Relaxed structures from a DFT study of these cases:
- the reaction Y* + Hacnac(g) → Y(acnac)* + H* (on O) (acnac = 4-iminopent-2-en-2-olate) at a top Y atom (originally bonded to 5 O) on bare bixbyite Y2O3(111)
- a top Y atom (originally bonded to 5 O) carrying 1 acnac (the surface has 1 H on its O atoms; acnac = 4-iminopent-2-en-2-olate) on bare bixbyite Y2O3(111)

They can include metastable forms and reference structures, such as a clean host or a free molecule. Learned potentials proposed many of the starting structures, and made any amorphous part.

A slab (C5H9NO73Y48), relaxed in r2SCAN+rVV10 with the first 40 atoms held:
136
Lattice="14.9658 0 0 -7.4829 12.9608 0 0 0 27.5" pbc="T T F"
O -0.028 6.558 6
O -1.793 9.699 6
O 1.81 9.658 6
O 3.585 6.307 6.317
O -3.818 6.697 6.316
O 0.222 12.912 6.317
O 9.199 3.11 6.449
O 7.665 6.412 6.45
O 10.955 0.029 6.457
O 5.573 3.434 6.451
O 2.027 3.454 6.459
O 9.457 9.473 6.458
Y -0.003 8.639 6.75
Y 7.278 2.026 6.811
Y 9.565 5.29 6.811
Y 5.596 5.64 6.811
Y -1.866 5.791 6.893
Y 3.394 8.45 6.894
Y -1.538 11.675 6.894
Y 11.103 2.109 7.04
Y 3.754 2.286 7.041
Y 1.62 5.534 7.039
Y 7.582 8.562 7.041
Y -3.504 8.785 7.039
Y 1.873 11.597 7.039
Y 0.318 2.337 7.259
Y -5.621 11.512 7.259
Y 5.294 12.068 7.259
O 1.976 0.774 7.368
O 13.301 1.325 7.368
O 7.161 10.857 7.368
O 5.379 0.816 7.641
O 11.563 4.25 7.64
O 5.496 7.889 7.642
O -0.355 4.382 7.806
O 3.86 10.463 7.805
O -3.515 11.071 7.805
O -1.696 7.598 8.076
O 1.743 7.694 8.076
O -0.058 10.624 8.076
O 7.541 2.289 8.976
O 5.676 5.288 8.971
O 9.206 5.4 8.978
O 11.004 1.892 9.215
O 3.616 2.484 9.207
O 7.819 8.571 9.213
O 0.283 2.105 9.448
O 1.993 5.145 9.355
O -4.063 8.648 9.355
O -5.811 11.652 9.438
O 2.044 12.136 9.355
O 5.521 12.151 9.435
Y 2.15 0.884 9.811
Y 5.608 1.321 9.842
Y 11 4.145 9.817
Y 5.853 7.44 9.797
Y 7.176 10.665 9.807
Y 13.122 1.394 9.858
Y -0.003 4.327 10.013
Y 7.478 4.306 10.025
Y -3.745 10.798 10.008
Y 3.734 10.827 10.016
Y 9.087 1.18 10.231
Y 3.941 4.483 10.197
Y 1.825 7.255 10.201
Y 9.383 7.286 10.224
Y -2.15 7.759 10.195
Y 0.292 10.95 10.219
O -0.292 6.54 10.601
O 2.025 9.464 10.612
O -1.716 9.94 10.558
O -2.006 3.488 10.691
O 5.454 9.452 10.674
O -3.447 12.944 10.685
O 11.332 6.14 10.825
O 3.961 6.753 10.817
O 7.17 0.055 10.862
O 5.708 3.266 11.005
O 9.272 3.375 11.055
O 7.406 6.358 11.062
O 1.699 1.058 11.947
O 13.193 0.853 12.011
O 7.511 10.984 11.959
O 0.353 4.274 12.231
O -3.983 10.543 12.223
O 9.534 0.746 12.332
O 3.724 11.148 12.269
O 3.376 4.402 12.372
O 9.583 7.818 12.402
O 0.266 10.644 12.535
O 1.66 7.353 12.698
O -1.999 7.858 12.665
Y -1.864 10.086 12.744
Y -0.32 6.327 12.777
Y 2.19 9.591 12.796
Y 5.617 9.916 12.893
Y -1.615 3.12 12.973
Y 11.206 6.332 12.995
Y 3.84 6.528 12.981
Y -3.92 12.82 12.996
Y 1.874 2.873 13.136
Y 9.029 9.93 13.123
Y 7.539 0.027 13.212
Y 0.086 0.053 13.161
Y 11.45 0.236 13.222
Y 5.381 3.351 13.177
Y 7.685 6.599 13.225
O 7.216 2.224 13.335
Y 9.313 2.98 13.268
O 11.405 2.391 13.635
O -2.014 5.19 13.599
O 9.375 5.203 13.621
O 5.751 5.539 13.577
O 4.033 8.611 13.59
O -1.933 12.112 13.596
O 3.795 1.951 13.722
O 7.258 8.695 13.719
O 0.034 2.064 14.024
O -5.692 11.916 14.011
O 5.752 11.883 14.229
N 1.411 11.602 14.889
H 0.934 10.703 14.982
O 9.082 1.448 15.154
H 5.814 11.775 15.181
H 3.447 9.757 15.675
C 2.437 11.654 15.717
C 10.1 1.186 15.853
C 3.151 12.845 16.003
H 10.635 3.246 16.112
C 2.909 10.391 16.394
C 10.742 2.299 16.638
H 3.996 12.75 16.674
H 11.8 2.11 16.82
H 2.049 9.82 16.754
H 3.57 10.589 17.235
H 10.232 2.375 17.604

A slab (C5H9NO73Y48), relaxed in r2SCAN+rVV10 with the first 40 atoms held:
136
Lattice="14.9658 0 0 -7.4829 12.9608 0 0 0 27.5" pbc="T T F"
O -0.028 6.558 6
O -1.793 9.699 6
O 1.81 9.658 6
O 3.585 6.307 6.317
O -3.818 6.697 6.316
O 0.222 12.912 6.317
O 9.199 3.11 6.449
O 7.665 6.412 6.45
O 10.955 0.029 6.457
O 5.573 3.434 6.451
O 2.027 3.454 6.459
O 9.457 9.473 6.458
Y -0.003 8.639 6.75
Y 7.278 2.026 6.811
Y 9.565 5.29 6.811
Y 5.596 5.64 6.811
Y -1.866 5.791 6.893
Y 3.394 8.45 6.894
Y -1.538 11.675 6.894
Y 11.103 2.109 7.04
Y 3.754 2.286 7.041
Y 1.62 5.534 7.039
Y 7.582 8.562 7.041
Y -3.504 8.785 7.039
Y 1.873 11.597 7.039
Y 0.318 2.337 7.259
Y -5.621 11.512 7.259
Y 5.294 12.068 7.259
O 1.976 0.774 7.368
O 13.301 1.325 7.368
O 7.161 10.857 7.368
O 5.379 0.816 7.641
O 11.563 4.25 7.64
O 5.496 7.889 7.642
O -0.355 4.382 7.806
O 3.86 10.463 7.805
O -3.515 11.071 7.805
O -1.696 7.598 8.076
O 1.743 7.694 8.076
O -0.058 10.624 8.076
O 7.537 2.299 8.972
O 5.672 5.285 8.975
O 9.207 5.416 8.972
O 11.006 1.913 9.205
O 3.623 2.476 9.215
O 7.818 8.574 9.214
O 2.044 12.131 9.35
O 0.276 2.104 9.45
O 1.998 5.129 9.353
O -4.05 8.654 9.36
O -5.803 11.646 9.439
O 5.508 12.154 9.445
Y 2.137 0.874 9.834
Y 5.601 1.321 9.834
Y 11 4.169 9.808
Y 5.847 7.455 9.807
Y 7.171 10.665 9.83
Y 13.109 1.398 9.867
Y -0.002 4.32 10.001
Y 7.479 4.322 10.018
Y -3.742 10.799 10.016
Y 3.735 10.797 10.015
Y 9.112 1.202 10.193
Y 3.947 4.472 10.207
Y 1.826 7.23 10.201
Y 9.38 7.299 10.223
Y -2.142 7.765 10.198
Y 0.311 10.937 10.209
O -0.297 6.524 10.604
O 1.989 9.434 10.607
O -1.691 9.944 10.588
O -2.011 3.511 10.684
O 5.447 9.46 10.679
O -3.441 12.94 10.685
O 11.336 6.155 10.821
O 3.959 6.737 10.823
O 7.191 0.054 10.854
O 5.731 3.248 11.029
O 9.272 3.42 11.059
O 7.403 6.363 11.059
O 1.679 1.024 11.961
O 13.108 0.97 12.029
O 7.531 10.972 11.962
O 0.342 4.241 12.231
O -3.968 10.529 12.239
O 3.621 11.111 12.235
O 9.584 0.896 12.275
O 3.384 4.373 12.38
O 9.584 7.809 12.401
O 0.315 10.685 12.624
O 1.653 7.298 12.685
O -1.986 7.852 12.685
Y -0.332 6.304 12.778
Y 2.183 9.517 12.798
Y -1.852 10.092 12.769
Y -1.537 3.102 12.936
Y 11.198 6.338 12.988
Y 3.855 6.511 12.99
Y 5.613 9.969 12.988
Y -3.955 12.804 13
Y 7.542 0.011 13.099
Y 1.875 2.826 13.137
Y 9.022 9.923 13.139
Y 11.453 0.064 13.244
Y 5.374 3.33 13.192
Y 7.684 6.6 13.223
Y 9.258 2.958 13.275
Y 7.458 12.941 13.286
O 7.242 2.198 13.443
O -2.044 5.143 13.577
O 9.383 5.186 13.627
O 5.761 5.507 13.584
O 4.014 8.586 13.589
O -1.919 12.137 13.561
O 3.799 1.93 13.734
O 7.266 8.675 13.726
O 0.032 2.069 14.039
O 11.462 2.341 13.962
O -5.699 11.899 14.031
O 5.66 11.892 14.056
O 1.945 12.78 14.675
H 11.349 2.563 14.895
N 9.245 2.67 15.801
H 3.177 10.739 15.804
H 1.425 10.495 15.921
C 2.034 12.537 15.952
H 9.08 3.644 16.057
C 2.265 11.09 16.3
C 9.232 1.94 16.879
C 9.424 0.516 16.95
H 2.361 10.91 17.369
H 9.486 0.126 17.959
H 8.91 3.665 18.145
C 9.012 2.584 18.228
H 8.113 2.18 18.697
H 9.847 2.36 18.895

A slab (C5H9NO73Y48), relaxed in r2SCAN+rVV10 with the first 40 atoms held:
136
Lattice="14.9658 0 0 -7.4829 12.9608 0 0 0 27.5" pbc="T T F"
O -0.028 6.558 6
O -1.793 9.699 6
O 1.81 9.658 6
O 3.585 6.307 6.317
O -3.818 6.697 6.316
O 0.222 12.912 6.317
O 9.199 3.11 6.449
O 7.665 6.412 6.45
O 10.955 0.029 6.457
O 5.573 3.434 6.451
O 2.027 3.454 6.459
O 9.457 9.473 6.458
Y -0.003 8.639 6.75
Y 7.278 2.026 6.811
Y 9.565 5.29 6.811
Y 5.596 5.64 6.811
Y -1.866 5.791 6.893
Y 3.394 8.45 6.894
Y -1.538 11.675 6.894
Y 11.103 2.109 7.04
Y 3.754 2.286 7.041
Y 1.62 5.534 7.039
Y 7.582 8.562 7.041
Y -3.504 8.785 7.039
Y 1.873 11.597 7.039
Y 0.318 2.337 7.259
Y -5.621 11.512 7.259
Y 5.294 12.068 7.259
O 1.976 0.774 7.368
O 13.301 1.325 7.368
O 7.161 10.857 7.368
O 5.379 0.816 7.641
O 11.563 4.25 7.64
O 5.496 7.889 7.642
O -0.355 4.382 7.806
O 3.86 10.463 7.805
O -3.515 11.071 7.805
O -1.696 7.598 8.076
O 1.743 7.694 8.076
O -0.058 10.624 8.076
O 7.537 2.299 8.971
O 5.672 5.285 8.975
O 9.207 5.416 8.971
O 11.006 1.913 9.205
O 3.623 2.476 9.215
O 7.818 8.573 9.214
O 0.276 2.104 9.45
O 1.998 5.129 9.353
O -4.05 8.654 9.36
O -5.803 11.646 9.439
O 2.044 12.131 9.35
O 5.509 12.154 9.446
Y 2.137 0.873 9.833
Y 5.601 1.321 9.833
Y 11 4.169 9.808
Y 5.847 7.454 9.807
Y 7.171 10.665 9.83
Y 13.109 1.397 9.867
Y -0.002 4.319 10.001
Y 7.479 4.321 10.018
Y -3.742 10.799 10.016
Y 3.735 10.796 10.015
Y 9.113 1.202 10.193
Y 3.947 4.472 10.206
Y 1.826 7.23 10.201
Y 9.38 7.299 10.223
Y -2.142 7.764 10.198
Y 0.311 10.936 10.209
O -0.297 6.524 10.605
O 1.988 9.434 10.608
O -1.691 9.943 10.589
O -2.011 3.511 10.684
O 5.447 9.46 10.678
O -3.441 12.94 10.685
O 11.337 6.155 10.821
O 3.96 6.737 10.823
O 7.191 0.055 10.853
O 5.731 3.247 11.028
O 9.272 3.42 11.059
O 7.403 6.362 11.059
O 1.679 1.024 11.96
O 13.107 0.97 12.029
O 7.531 10.972 11.961
O 0.342 4.241 12.231
O -3.968 10.529 12.238
O 3.621 11.11 12.236
O 9.584 0.897 12.274
O 3.385 4.373 12.38
O 9.584 7.809 12.4
O 0.315 10.685 12.625
O 1.653 7.297 12.686
O -1.986 7.852 12.685
Y -0.332 6.303 12.778
Y 2.183 9.517 12.799
Y -1.852 10.092 12.769
Y -1.538 3.101 12.936
Y 11.198 6.338 12.988
Y 3.855 6.511 12.99
Y 5.613 9.969 12.988
Y -3.956 12.803 13
Y 7.541 0.012 13.099
Y 1.875 2.825 13.137
Y 9.022 9.922 13.138
Y 11.451 0.063 13.246
Y 5.374 3.33 13.192
Y 7.684 6.599 13.223
Y 9.259 2.958 13.276
Y 7.458 12.94 13.286
O 7.242 2.198 13.443
O -2.044 5.143 13.577
O 9.383 5.186 13.627
O 5.761 5.507 13.584
O 4.015 8.586 13.589
O -1.919 12.138 13.561
O 3.799 1.929 13.734
O 7.267 8.674 13.724
O 0.032 2.068 14.039
O 11.462 2.341 13.964
O -5.699 11.899 14.031
O 5.661 11.892 14.055
O 1.945 12.777 14.672
H 11.345 2.561 14.896
N 9.243 2.668 15.799
H 3.154 10.73 15.818
H 1.399 10.495 15.903
C 2.017 12.533 15.95
H 9.075 3.642 16.055
C 2.235 11.085 16.299
C 9.4 0.512 16.948
C 9.212 1.937 16.875
H 2.311 10.902 17.37
H 9.45 0.121 17.957
H 8.892 3.661 18.142
C 8.969 2.578 18.221
H 8.047 2.19 18.66
H 9.779 2.331 18.912

A slab (C5H9NO73Y48), relaxed in r2SCAN+rVV10 with the first 40 atoms held:
136
Lattice="14.9658 0 0 -7.4829 12.9608 0 0 0 27.5" pbc="T T F"
O -0.028 6.558 6
O -1.793 9.699 6
O 1.81 9.658 6
O 3.585 6.307 6.317
O -3.818 6.697 6.316
O 0.222 12.912 6.317
O 9.199 3.11 6.449
O 7.665 6.412 6.45
O 10.955 0.029 6.457
O 5.573 3.434 6.451
O 2.027 3.454 6.459
O 9.457 9.473 6.458
Y -0.003 8.639 6.75
Y 7.278 2.026 6.811
Y 9.565 5.29 6.811
Y 5.596 5.64 6.811
Y -1.866 5.791 6.893
Y 3.394 8.45 6.894
Y -1.538 11.675 6.894
Y 11.103 2.109 7.04
Y 3.754 2.286 7.041
Y 1.62 5.534 7.039
Y 7.582 8.562 7.041
Y -3.504 8.785 7.039
Y 1.873 11.597 7.039
Y 0.318 2.337 7.259
Y -5.621 11.512 7.259
Y 5.294 12.068 7.259
O 1.976 0.774 7.368
O 13.301 1.325 7.368
O 7.161 10.857 7.368
O 5.379 0.816 7.641
O 11.563 4.25 7.64
O 5.496 7.889 7.642
O -0.355 4.382 7.806
O 3.86 10.463 7.805
O -3.515 11.071 7.805
O -1.696 7.598 8.076
O 1.743 7.694 8.076
O -0.058 10.624 8.076
O 7.542 2.289 8.975
O 5.677 5.288 8.971
O 9.206 5.4 8.978
O 11.004 1.893 9.215
O 3.616 2.484 9.207
O 7.819 8.571 9.213
O 0.283 2.105 9.448
O 1.993 5.144 9.355
O -4.063 8.648 9.355
O -5.811 11.652 9.438
O 2.044 12.136 9.355
O 5.521 12.151 9.435
Y 2.15 0.883 9.811
Y 5.608 1.321 9.842
Y 11 4.144 9.817
Y 5.853 7.44 9.797
Y 7.176 10.665 9.807
Y 13.122 1.394 9.858
Y -0.003 4.327 10.013
Y 7.478 4.306 10.025
Y -3.745 10.798 10.008
Y 3.734 10.828 10.017
Y 9.087 1.18 10.231
Y 3.941 4.483 10.196
Y 1.825 7.255 10.201
Y 9.383 7.286 10.224
Y -2.15 7.759 10.195
Y 0.292 10.95 10.219
O -0.292 6.54 10.601
O 2.025 9.464 10.612
O -1.716 9.94 10.558
O -2.006 3.488 10.692
O 5.454 9.452 10.674
O -3.447 12.944 10.685
O 11.332 6.14 10.825
O 3.961 6.752 10.817
O 7.17 0.055 10.862
O 5.708 3.265 11.005
O 9.272 3.375 11.056
O 7.406 6.358 11.062
O 1.698 1.058 11.947
O 13.191 0.852 12.012
O 7.511 10.984 11.959
O 0.354 4.274 12.231
O -3.983 10.543 12.223
O 9.534 0.745 12.33
O 3.723 11.149 12.27
O 3.377 4.402 12.372
O 9.583 7.818 12.402
O 0.266 10.643 12.534
O 1.66 7.353 12.698
O -1.999 7.858 12.665
Y -1.864 10.086 12.744
Y -0.32 6.327 12.777
Y 2.19 9.59 12.796
Y 5.617 9.916 12.893
Y -1.614 3.119 12.972
Y 11.206 6.332 12.995
Y 3.841 6.528 12.981
Y -3.92 12.82 12.996
Y 1.874 2.873 13.135
Y 9.029 9.93 13.123
Y 7.539 0.027 13.212
Y 0.086 0.053 13.161
Y 11.45 0.237 13.225
Y 5.381 3.35 13.177
Y 7.685 6.599 13.225
O 7.217 2.224 13.336
Y 9.313 2.979 13.268
O 11.405 2.391 13.635
O -2.014 5.19 13.598
O 9.375 5.202 13.62
O 5.751 5.538 13.577
O 4.033 8.611 13.59
O -1.933 12.112 13.596
O 3.796 1.951 13.721
O 7.258 8.695 13.718
O 0.035 2.064 14.022
O -5.692 11.916 14.01
O 5.751 11.884 14.23
N 1.4 11.591 14.89
H 0.919 10.694 14.976
O 9.085 1.433 15.148
H 5.813 11.778 15.183
H 3.467 9.757 15.686
C 2.424 11.637 15.721
C 10.091 1.166 15.864
C 3.139 12.826 16.016
H 10.741 3.194 16.066
C 2.891 10.369 16.394
C 10.716 2.281 16.66
H 2.029 9.778 16.713
H 3.976 12.726 16.694
H 11.726 2.04 16.987
H 3.517 10.566 17.263
H 10.094 2.457 17.543
